Relaxed structures: R-3m Bi2Se3(0001) on R-3m NaYS2(0001)

2 cells of Bi2Se3(0001) on 2 of NaYS2(0001), with [1-210] along [11-20]; the film is strained by −4.5% and −4.5% in the plane and +4.4% along its normal. The learned potential PET-MAD placed the film on the substrate, for up to three pairs of terminations. DFT then relaxed up to 6 Å on each side of the interface, with the rest of the substrate held and the rest of the film rigid, and the same atoms of each slab alone.

The interface (12 Bi, 6 Na, 12 S, 18 Se and 6 Y atoms), relaxed in r2SCAN+rVV10:
54
Lattice="-1.9793 3.4283 0 -5.9381 -3.4283 0 0 0 64" pbc="T T F"
Na -3.988 -0.017 7.638
S -1.995 -1.152 8.987
S -5.93 -1.136 9.048
Y -1.961 1.151 10.499
Y -3.981 -2.298 10.565
S -3.938 0.014 12.041
S -0.023 -0.012 12.043
Na -5.938 -1.143 13.818
Na -1.979 -1.143 13.818
S -3.959 -2.286 15.581
S -1.979 1.143 15.581
Y -3.959 0 17.096
Y 0 0 17.096
S -5.938 -1.143 18.611
S -1.979 -1.143 18.611
Na -3.959 -2.286 20.374
Na -1.979 1.143 20.374
S -5.921 -3.419 22.146
S -3.97 -0.007 22.15
Y -3.935 2.299 23.648
Y -5.955 -1.153 23.687
S -5.932 1.146 25.195
S -1.975 1.145 25.163
Na -3.93 0.016 26.575
Se -5.989 -1.17 28.656
Se -1.976 -1.139 28.702
Bi -3.988 -2.301 30.285
Bi -1.996 1.135 30.398
Se -0.02 -0.009 32.344
Se -3.987 -0.014 32.355
Bi -5.964 -1.156 34.366
Bi -2.006 -1.156 34.366
Se -3.984 -2.298 36.019
Se -2.004 1.13 36.019
Se -3.989 -0.015 38.849
Se -0.03 -0.015 38.849
Bi -5.968 -1.16 40.499
Bi -2.01 -1.16 40.499
Se -3.986 -2.3 42.515
Se -2.006 1.128 42.515
Bi -3.985 -0.013 44.533
Bi -0.026 -0.013 44.533
Se -5.963 -1.155 46.186
Se -2.004 -1.155 46.186
Se -3.989 -2.3 49.016
Se -2.01 1.128 49.016
Bi -3.989 -0.017 50.666
Bi -0.03 -0.017 50.666
Se -5.969 -1.16 52.663
Se -2.01 -1.16 52.663
Bi -3.99 -2.299 54.676
Bi -2.011 1.129 54.676
Se -3.99 -0.013 56.314
Se -0.031 -0.013 56.314

The strained slab of R-3m Bi2Se3(0001) alone (12 Bi and 18 Se atoms), relaxed in r2SCAN+rVV10:
30
Lattice="-1.9793 3.4283 0 -5.9381 -3.4283 0 0 0 40.96" pbc="T T F"
Se -5.954 -1.148 6.684
Se -1.996 -1.147 6.68
Bi -3.975 -2.29 8.322
Bi -1.996 1.139 8.317
Se -3.972 -0.007 10.332
Se -0.014 -0.007 10.335
Bi -5.953 -1.15 12.331
Bi -1.994 -1.15 12.331
Se -3.973 -2.292 13.984
Se -1.993 1.137 13.984
Se -3.978 -0.008 16.814
Se -0.019 -0.008 16.814
Bi -5.957 -1.153 18.464
Bi -1.998 -1.153 18.464
Se -3.975 -2.294 20.48
Se -1.995 1.134 20.48
Bi -3.974 -0.007 22.498
Bi -0.015 -0.007 22.498
Se -5.952 -1.149 24.151
Se -1.993 -1.149 24.151
Se -3.978 -2.294 26.981
Se -1.999 1.134 26.981
Bi -3.978 -0.011 28.632
Bi -0.019 -0.011 28.632
Se -5.958 -1.154 30.628
Se -1.999 -1.154 30.628
Bi -3.979 -2.293 32.641
Bi -2 1.136 32.641
Se -3.978 -0.007 34.28
Se -0.02 -0.007 34.28
